Relaxed crystal structures

Ta7Nb5 (Cmmm), relaxed in r2SCAN:
{"group": "Cmmm", "cell": {"a": 6.605, "b": 19.83, "c": 3.3}, "sites": [["Ta", "2a", 0, 0, 0], ["Ta", "4i", 0, 0.1657, 0], ["Ta", "8q", 0.2478, 0.4169, 0.5], ["Nb", "2b", 0.5, 0, 0], ["Nb", "4f", 0.25, 0.25, 0.5], ["Nb", "4i", 0, 0.3315, 0]]}

TaNb (Cmmm), relaxed in r2SCAN:
{"group": "Cmmm", "cell": {"a": 3.3, "b": 4.68, "c": 4.67}, "sites": [["Ta", "2a", 0, 0, 0], ["Nb", "2c", 0.5, 0, 0.5]]}

Ta6Nb5 (C2/m), relaxed in r2SCAN:
{"group": "C2/m", "cell": {"a": 13.646, "b": 4.687, "c": 7.169, "beta": 120.18}, "sites": [["Ta", "4i", 0.0882, 0, 0.4515], ["Ta", "4i", 0.1824, 0, 0.9109], ["Ta", "4i", 0.4515, 0, 0.2698], ["Nb", "2a", 0, 0, 0], ["Nb", "4i", 0.2745, 0, 0.3664], ["Nb", "4i", 0.3621, 0, 0.8132]]}
